Relaxed surfaces of SnGe7O16 (Pmmm)

Miller indices refer to the conventional cell with roughly a = 6.3 Å, b = 6.3 Å, c = 5.8 Å. A slab's termination, or an adsorbate's site, needn't be the most stable one. Unless it was free, the lattice is the bulk crystal's, which may come from another functional.

A (110) slab (21 Ge, 48 O and 3 Sn atoms), relaxed in r2SCAN with the first 24 atoms held:
72
Lattice="5.8293 0 0 0 8.9175 0 0 0 27.1985" pbc="T T F"
O 2.915 1.449 11.617
O 0 5.913 11.622
O 2.915 5.889 11.599
O 0 1.488 11.656
Ge 1.47 2.313 12.474
Ge 4.359 2.313 12.474
Ge 1.484 6.772 12.474
Ge 4.345 6.772 12.474
O 0 3.137 13.292
O 2.915 3.177 13.332
O 0 7.631 13.327
O 2.915 7.654 13.35
O 1.456 0.955 13.842
O 4.374 0.955 13.842
O 1.555 5.449 13.807
O 4.274 5.449 13.807
Ge 0 0.1 14.704
Ge 2.915 0.1 14.704
Sn 0 4.559 14.704
Ge 2.915 4.559 14.704
O 1.555 3.669 15.6
O 4.274 3.669 15.6
O 1.456 8.163 15.565
O 4.374 8.163 15.565
O 2.915 1.86 7.01
O 0 1.776 7.088
O 0 5.93 7.086
O 2.915 6.037 7.071
Ge 1.474 2.294 8.03
Ge 4.356 2.294 8.03
Ge 1.45 6.562 8.01
Ge 4.379 6.562 8.01
O 0 7.69 8.645
O 2.915 3.354 8.85
O 2.915 7.698 8.786
O 0 3.289 8.897
O 1.561 1.019 9.341
O 4.268 1.019 9.341
O 1.449 5.444 9.458
O 4.381 5.444 9.458
Ge 2.915 0.039 10.194
Sn 0 0.067 10.197
Ge 0 4.529 10.289
Ge 2.915 4.538 10.284
O 1.461 3.682 11.131
O 4.368 3.682 11.131
O 1.546 8.089 11.11
O 4.283 8.089 11.11
O 2.915 1.437 16.078
O 0 1.48 16.074
O 0 5.997 16.119
O 2.915 5.963 16.081
Ge 1.479 2.32 16.924
Ge 4.35 2.32 16.924
Ge 1.46 6.826 16.946
Ge 4.37 6.826 16.946
O 0 3.246 17.718
O 2.915 3.256 17.747
O 0 7.712 17.763
O 2.915 7.737 17.779
O 1.461 5.572 18.336
O 4.368 5.572 18.336
O 1.529 1.153 18.366
O 4.3 1.153 18.366
Ge 0 4.481 19.085
Ge 2.915 4.474 19.099
Ge 2.915 0.056 19.152
Sn 0 0.108 19.302
O 1.45 3.945 20.053
O 4.379 3.945 20.053
O 1.609 8.464 20.257
O 4.221 8.464 20.257

A (332) slab (56 Ge, 128 O and 8 Sn atoms), relaxed in r2SCAN:
192
Lattice="8.9175 0 0 0.0668 19.6302 0 0 0 23.9101" pbc="T T F"
O 3.972 1.893 6.848
O 8.434 12.191 6.92
O 5.75 4.269 7.027
O 1.476 14.056 7.044
O 2.783 6.986 7.127
O 1.099 8.803 7.113
O 2.983 17.002 7.102
O 8.28 2.163 7.179
O 7.281 7.15 7.161
O 5.388 9.037 7.229
O 3.819 11.958 7.179
O 5.619 13.906 7.23
O 7.305 16.789 7.165
O 5.487 18.646 7.233
O 1.019 18.878 7.204
O 1.227 4.06 7.275
Sn 0.089 10.387 7.392
Ge 4.555 0.437 7.618
Ge 2.333 15.452 7.6
Ge 0.025 0.611 7.712
Ge 2.063 5.501 7.708
Ge 6.622 5.597 7.67
Ge 4.498 10.425 7.73
Ge 6.595 15.254 7.663
Ge 0.401 13.134 8.211
Sn 4.561 3.197 8.307
O 8.062 14.512 8.397
Ge 2.139 18.029 8.441
Ge 0.066 3.235 8.528
Ge 2.113 8.087 8.503
Ge 6.538 8.204 8.488
Ge 4.546 13.048 8.532
Ge 6.62 17.896 8.522
O 3.475 4.878 8.608
O 7.954 4.855 8.616
O 7.562 9.774 8.579
O 3.552 14.694 8.65
O 7.61 19.545 8.562
O 3.205 19.558 8.594
O 3.133 9.722 8.656
O 1.125 11.477 8.693
O 1.253 16.398 8.666
O 5.496 1.452 8.77
O 1.018 1.591 8.839
O 1.089 6.495 8.827
O 5.611 6.531 8.822
O 5.493 11.424 8.83
O 5.72 16.239 8.892
O 3.148 2.534 9.827
O 3.405 7.351 9.776
O 1.056 13.862 9.848
O 7.986 17.354 9.822
O 7.583 2.535 9.866
O 7.919 7.471 9.892
O 7.58 12.349 9.928
O 3.197 12.356 9.87
O 3.537 17.254 9.891
Ge 6.681 0.836 10.03
Ge 2.277 0.883 10.03
O 0.866 4.134 10.021
O 5.385 4.147 9.995
Ge 4.38 5.731 10.026
O 1.257 9.056 9.973
O 5.78 9.095 9.964
Ge 2.214 10.724 10.024
O 5.345 13.928 10.033
Sn 8.884 15.549 9.975
O 5.778 18.818 10.003
O 1.356 18.87 9.975
Ge 8.802 5.8 10.071
Ge 6.739 10.745 10.055
Ge 4.421 15.6 10.089
O 7.985 0.176 11.145
O 3.539 0.224 11.236
Ge 2.244 3.468 11.215
Ge 6.665 3.464 11.234
O 3.057 5.133 11.231
O 7.522 5.15 11.243
Sn 4.369 8.355 11.235
Ge 8.832 8.367 11.248
O 7.997 10.041 11.248
Ge 2.257 13.244 11.229
O 7.508 14.923 11.247
Ge 4.445 18.161 11.25
Ge 8.922 18.168 11.23
O 3.463 10.139 11.279
Ge 6.677 13.237 11.252
O 3.127 14.937 11.3
O 1.414 1.822 11.379
O 5.813 1.772 11.401
O 5.279 6.574 11.41
O 0.786 6.698 11.438
O 1.294 11.623 11.357
O 5.318 16.508 11.427
O 0.931 16.566 11.418
O 5.768 11.584 11.459
O 3.573 2.806 12.472
O 7.996 2.929 12.5
O 2.945 7.682 12.532
O 7.462 7.731 12.509
O 3.494 12.568 12.493
O 8.024 12.626 12.483
O 7.575 17.55 12.451
O 1.298 14.196 12.61
O 3.132 17.511 12.553
O 0.962 18.995 12.632
Ge 4.444 1.136 12.662
Sn 8.907 1.148 12.675
O 1.301 4.371 12.679
O 5.754 4.353 12.667
Ge 2.115 6.036 12.695
Ge 6.611 6.04 12.676
O 0.82 9.279 12.674
Ge 4.421 10.966 12.68
Ge 8.898 10.973 12.66
O 5.835 14.211 12.664
Ge 2.168 15.889 12.681
Ge 6.666 15.897 12.658
O 5.346 19.092 12.662
O 5.291 9.328 12.765
Ge 4.474 3.704 13.839
Ge 8.922 13.533 13.821
O 3.102 0.447 13.937
O 7.496 0.409 13.946
Ge 8.896 3.773 13.884
O 3.493 5.369 13.89
O 7.891 5.357 13.915
Ge 2.081 8.62 13.88
Ge 6.595 8.667 13.881
O 3.07 10.263 13.935
O 7.565 10.315 13.907
Sn 4.459 13.585 13.935
O 7.998 15.206 13.877
Ge 2.211 18.41 13.886
Ge 6.604 18.389 13.855
O 5.357 2.033 14.018
O 5.693 6.968 14.044
O 0.889 11.88 14.019
O 1.228 16.778 14.04
O 5.763 16.785 13.983
O 0.954 2.152 14.134
O 1.21 6.969 14.083
O 5.357 11.779 14.088
O 3.369 15.272 14.062
O 7.623 12.895 15.018
O 3.27 3.008 15.083
O 7.665 2.972 15.088
O 3.341 7.913 15.071
O 7.78 8.052 15.141
O 7.85 17.709 15.08
O 3.173 12.736 15.244
O 3.3 17.656 15.217
O 0.883 4.625 15.302
O 5.322 4.649 15.294
O 1.22 9.575 15.316
O 5.733 9.589 15.348
O 0.874 14.44 15.261
O 1.293 19.411 15.254
O 5.781 19.36 15.332
Ge 6.738 1.299 15.422
Ge 2.245 1.416 15.407
Ge 4.293 6.268 15.382
Ge 6.723 11.237 15.388
Ge 8.797 16.086 15.378
Ge 2.286 11.104 15.469
O 5.28 14.622 15.513
Sn 8.715 6.307 15.603
Ge 4.025 15.999 15.699
Ge 6.654 3.907 16.24
Ge 2.295 4.002 16.202
Ge 4.333 8.892 16.198
Ge 6.747 13.88 16.247
Ge 8.845 18.709 16.18
Ge 8.721 9.067 16.292
Ge 2.092 13.682 16.311
Sn 4.337 18.747 16.518
O 3.131 5.443 16.635
O 7.888 0.466 16.681
O 5.995 2.354 16.749
O 4.996 7.341 16.731
O 3.406 10.255 16.706
O 7.855 10.487 16.677
O 6.037 12.345 16.746
O 7.724 15.228 16.68
O 0.607 17.175 16.731
O 3.26 0.7 16.797
O 1.576 2.518 16.783
O 1.443 12.131 16.808
O 7.526 5.234 16.883
O 2.949 15.078 16.866
O 4.909 16.942 16.99
O 0.386 7.61 17.062

A (100) slab (14 Ge, 32 O and 2 Sn atoms), relaxed in r2SCAN with the first 20 atoms held:
48
Lattice="5.8293 0 0 0 6.2819 0 0 0 26.234" pbc="T T F"
Sn 0 0 11.522
Ge 2.915 0 11.522
O 1.555 1.263 11.522
O 4.274 1.263 11.522
Ge 1.484 3.141 11.522
Ge 4.345 3.141 11.522
O 1.555 5.019 11.522
O 4.274 5.019 11.522
O 0 3.141 12.732
O 2.915 3.141 12.765
O 0 0 13.525
O 2.915 0 13.469
Ge 1.47 0 14.686
Ge 4.359 0 14.686
O 1.456 1.928 14.686
O 4.374 1.928 14.686
Ge 0 3.141 14.686
Ge 2.915 3.141 14.686
O 1.456 4.354 14.686
O 4.374 4.354 14.686
O 0 0 7.092
O 2.915 0 7.127
Ge 1.453 0 8.175
Ge 4.376 0 8.175
O 1.456 1.982 8.229
O 4.374 1.982 8.229
O 1.456 4.3 8.229
O 4.374 4.3 8.229
Ge 0 3.141 8.493
Ge 2.915 3.141 8.488
O 0 0 9.494
O 2.915 0 9.583
O 0 3.141 10.319
O 2.915 3.141 10.292
O 0 0 15.875
O 2.915 0 15.901
O 0 3.141 16.605
O 2.915 3.141 16.601
Ge 2.915 0 17.711
Sn 0 0 17.863
O 1.572 1.202 18.03
O 4.258 1.202 18.03
Ge 1.49 3.141 17.981
Ge 4.339 3.141 17.981
O 1.572 5.08 18.03
O 4.258 5.08 18.03
O 0 3.141 19.019
O 2.915 3.141 19.081

A (010) slab (14 Ge, 32 O and 2 Sn atoms), relaxed in r2SCAN with the first 20 atoms held:
48
Lattice="5.8293 0 0 0 6.3292 0 0 0 26.1792" pbc="T T F"
Sn 0 0 11.494
Ge 2.915 0 11.494
O 2.915 1.947 11.494
O 0 2.003 11.494
Ge 1.47 3.165 11.494
Ge 4.359 3.165 11.494
O 0 4.326 11.494
O 2.915 4.382 11.494
O 1.555 0 12.757
O 4.274 0 12.757
O 1.456 3.165 13.422
O 4.374 3.165 13.422
Ge 1.484 0 14.635
Ge 4.345 0 14.635
O 0 1.21 14.635
O 2.915 1.243 14.635
Ge 0 3.165 14.635
Ge 2.915 3.165 14.635
O 0 5.119 14.635
O 2.915 5.086 14.635
O 1.447 3.165 7.154
O 4.382 3.165 7.154
O 2.915 1.169 8.13
O 2.915 5.161 8.13
O 0 1.162 8.228
Ge 0 3.165 8.227
Ge 2.915 3.165 8.203
O 0 5.167 8.228
Ge 1.474 0 8.418
Ge 4.355 0 8.418
O 1.467 3.165 9.585
O 4.363 3.165 9.585
O 1.562 0 10.218
O 4.267 0 10.218
O 1.45 3.165 15.841
O 4.379 3.165 15.841
O 1.528 0 16.523
O 4.301 0 16.523
Ge 1.47 3.165 17.651
Ge 4.359 3.165 17.651
Ge 2.915 0 17.925
O 0 2.044 17.926
O 2.915 2.004 17.889
O 0 4.285 17.926
O 2.915 4.325 17.889
Sn 0 0 17.964
O 1.587 0 19.092
O 4.242 0 19.092
